Relaxed crystal structures

Mn3SiN (I4/mcm), relaxed in r2SCAN:
{"group": "I4/mcm", "cell": {"a": 5.297, "c": 8.139}, "sites": [["Mn", "4a", 0, 0, 0.25], ["Mn", "8h", 0.1816, 0.6816, 0], ["Si", "4b", 0, 0.5, 0.25], ["N", "4c", 0, 0, 0]]}
